Relaxed surfaces of YSbWO6 (P212121)

Miller indices refer to the conventional cell with roughly a = 5.3 Å, b = 9.4 Å, c = 10.1 Å. A slab's termination, or an adsorbate's site, needn't be the most stable one. Unless it was free, the lattice is the bulk crystal's, which may come from another functional.

A (010) slab (48 O, 8 Sb, 8 W and 8 Y atoms), relaxed in r2SCAN with the first 36 atoms held:
72
Lattice="5.3206 0 0 0 10.1146 0 0 0 32.4703" pbc="T T F"
Sb 2.63 7.086 12.348
O 0.918 9.528 12.307
O 3.161 2.921 12.48
Y 2.643 0.711 12.901
O 3.759 8.676 12.915
O 1.198 4.859 12.951
O 3.538 5.708 13.552
O 1.218 7.384 13.723
W 2.516 3.99 13.789
W 0.145 9.048 14.024
O 1.442 2.327 14.09
O 4.443 0.65 14.261
O 4.222 3.619 14.897
Y 0.017 5.769 14.912
O 1.463 9.916 14.862
O 4.82 7.978 15.333
Sb 0.03 2.029 15.465
O 1.742 4.471 15.506
O 4.403 5.644 16.965
Sb 2.69 8.086 17.005
O 2.16 2.136 17.137
O 4.123 0.198 17.608
Y 2.678 4.346 17.558
O 1.561 6.496 17.573
O 1.782 9.464 18.209
W 2.805 1.067 18.447
O 4.102 7.788 18.38
O 3.879 2.731 18.747
W 5.176 6.124 18.681
O 0.878 4.407 18.919
O 3.858 5.256 19.519
O 1.099 1.438 19.555
Y 5.303 9.403 19.569
O 0.501 7.194 19.99
Sb 5.29 3.028 20.123
O 3.578 0.586 20.163
Sb 2.708 8.005 7.73
O 4.367 5.624 7.777
O 2.182 2.251 7.87
O 4.162 0.267 8.265
O 1.62 6.447 8.324
Y 2.724 4.361 8.513
O 1.807 9.46 8.816
W 2.834 1.088 9.092
O 4.128 7.81 9.07
W 5.174 6.097 9.398
O 3.887 2.737 9.549
O 0.877 4.41 9.737
O 1.109 1.425 10.242
Y 0.012 9.423 10.239
O 3.859 5.277 10.315
O 0.501 7.238 10.67
O 3.56 0.545 10.823
Sb 0.004 2.972 10.905
Sb 2.664 7.143 21.565
O 0.9 9.57 21.647
O 3.162 2.877 21.801
Y 2.672 0.691 22.231
O 1.199 4.837 22.156
O 3.77 8.689 22.228
O 3.538 5.705 22.733
O 1.227 7.377 22.921
W 2.514 4.018 23.073
O 1.467 2.305 23.4
W 0.173 9.027 23.378
O 4.467 0.655 23.654
Y 0.063 5.754 23.957
O 4.28 3.667 24.146
O 1.502 9.848 24.205
O 4.842 7.864 24.6
Sb 0.048 2.109 24.74
O 1.706 4.491 24.694

A (011) slab (48 O, 8 Sb, 8 W and 8 Y atoms), relaxed in r2SCAN:
72
Lattice="5.3206 0 0 0 13.7502 0 0 0 30.571" pbc="T T F"
O 1.834 9.369 7.673
O 3.419 11.578 8.32
W 2.488 10.118 9.045
O 3.548 2.832 9.546
O 3.942 9.098 9.509
Sb 4.724 12.562 9.46
O 1.051 1.919 9.623
O 1.044 11.103 9.842
O 3.216 0.146 10.409
Sb 2.773 7.126 10.443
O 1.695 8.763 10.507
W 2.498 1.849 10.633
Y 5.228 3.618 10.664
O 3.953 11.483 10.922
Y 5.243 9.734 11.438
O 1.824 3.323 11.692
O 4.163 7.721 11.705
O 4.473 5.203 11.941
O 1.649 6.23 11.905
O 4.251 2.238 12.045
O 1.484 0.744 12.105
Y 2.706 12.605 12.372
O 1.091 11.136 12.809
W 5.301 6.675 12.98
Y 2.796 4.578 13.326
O 0.544 8.342 13.3
Sb 0.156 1.382 13.446
O 4.51 13.327 13.451
O 3.931 10.808 13.705
O 3.972 6.503 14.179
O 0.994 5.529 14.281
W 0.239 11.89 14.371
O 1.508 13.166 14.437
O 2.191 2.728 14.536
Sb 2.73 9.331 14.47
O 4.049 4.107 15.261
O 1.389 10.537 15.31
O 4.851 11.916 16.035
O 4.168 1.478 16.134
Sb 0.07 5.313 16.101
W 2.9 2.754 16.2
O 3.655 9.115 16.29
O 1.312 8.141 16.392
O 1.27 3.836 16.866
O 1.849 1.317 17.12
Sb 2.817 13.262 17.125
Y 0.136 10.067 17.245
O 3.204 6.303 17.271
W 2.64 7.97 17.591
O 3.752 3.508 17.762
Y 0.046 2.039 18.199
O 4.145 0.15 18.466
O 1.591 12.406 18.526
O 1.812 9.442 18.63
O 4.309 8.414 18.666
O 1.503 6.924 18.866
O 4.484 11.322 18.879
Y 2.582 4.911 19.133
O 1.293 3.162 19.649
Y 2.568 11.027 19.907
W 5.159 12.796 19.939
O 4.355 5.882 20.064
Sb 0.112 7.518 20.128
O 0.555 0.748 20.162
O 3.704 3.541 20.729
O 3.711 12.725 20.948
O 0.888 11.812 21.025
Sb 2.064 2.083 21.111
O 1.282 5.546 21.062
W 5.149 4.527 21.526
O 0.759 3.066 22.251
O 4.494 5.276 22.898

A (021) slab (72 O, 12 Sb, 12 W and 12 Y atoms), relaxed in r2SCAN with the first 46 atoms held:
108
Lattice="5.3206 0 0 0 22.2707 0 0 0 29.561" pbc="T T F"
Y 2.678 0.183 12.049
O 3.538 12.828 12.071
W 5.176 2.268 12.325
O 3.161 9.848 12.263
O 2.16 20.271 12.591
O 4.82 15.635 12.739
W 2.516 11.367 13.005
O 0.501 3.787 13.068
O 0.878 0.808 13.26
Y 0.017 13.452 13.281
O 3.858 1.83 13.45
O 0.918 6.59 13.573
Y 2.643 8.017 13.57
O 4.123 18.708 13.83
O 3.879 21.484 13.805
O 1.442 9.982 13.974
O 4.222 11.493 14.167
Sb 2.69 16.432 14.213
W 2.805 19.847 14.228
O 1.742 12.522 14.363
O 3.759 6.071 14.482
Sb 2.63 4.389 14.631
O 1.782 18.188 14.73
O 4.443 8.531 14.831
Sb 5.29 0.059 14.93
O 1.099 20.648 15.079
O 4.403 14.197 15.198
W 0.145 6.871 15.333
Sb 0.03 10.287 15.348
O 1.561 15.225 15.394
O 4.102 16.737 15.587
O 1.463 8.011 15.731
O 1.218 5.234 15.756
Y 5.303 18.702 15.991
O 3.578 20.128 15.988
O 1.198 2.618 16.111
O 3.538 3.64 16.301
Y 2.678 13.267 16.28
O 3.161 0.661 16.493
W 5.176 15.352 16.556
O 2.16 11.083 16.822
O 4.82 6.448 16.97
W 2.516 2.18 17.236
O 0.501 16.87 17.298
Y 0.017 4.264 17.512
O 0.878 13.891 17.49
O 0.977 20.921 7.763
O 3.47 21.854 7.933
O 1.896 6.521 8.062
O 3.116 18.99 8.124
W 2.441 20.571 8.695
Y 5.168 0.016 9.173
O 3.441 8.402 9.434
O 1.003 15.823 9.46
W 2.536 6.754 9.613
Y 2.597 17.363 9.577
O 4.002 5.701 9.692
O 1.406 19.201 9.902
Sb 2.686 3.39 10.041
O 1.737 21.77 10.131
O 4.162 20.655 10.201
O 3.732 15.314 10.278
Sb 2.627 13.69 10.42
O 1.721 5.032 10.549
O 1.036 7.457 10.69
O 4.447 17.736 10.727
Sb 4.768 8.869 10.839
O 4.385 1.202 10.913
W 0.16 16.101 11.104
O 1.57 2.178 11.174
Sb 0.052 19.473 11.301
O 4.088 3.675 11.391
O 1.228 14.418 11.579
O 1.473 17.224 11.624
Y 5.26 5.615 11.74
O 3.908 7.397 11.845
O 1.194 11.783 11.897
O 3.854 14.936 17.664
O 1.248 19.322 17.715
Y 2.6 21.103 17.821
O 4.133 9.495 17.937
O 3.888 12.3 17.982
O 1.428 0.772 18.17
Sb 2.712 7.245 18.26
O 4.23 2.27 18.387
W 2.82 10.618 18.457
O 1.725 3.246 18.648
Sb 2.108 17.849 18.722
O 1.787 8.983 18.834
O 3.696 19.262 18.871
O 4.381 21.686 19.012
Sb 5.288 13.028 19.141
O 1.071 11.405 19.283
O 4.397 4.948 19.43
O 1.502 6.064 19.36
Sb 0.026 1.058 19.52
O 4.066 7.518 19.659
W 5.196 19.965 19.948
O 1.342 21.017 19.869
Y 5.257 9.355 19.984
O 3.663 10.895 20.101
O 0.78 18.317 20.127
Y 2.508 4.432 20.388
W 5.101 6.147 20.866
O 0.456 7.729 21.437
O 4.557 20.198 21.499
O 0.809 4.864 21.628
O 3.637 5.797 21.798
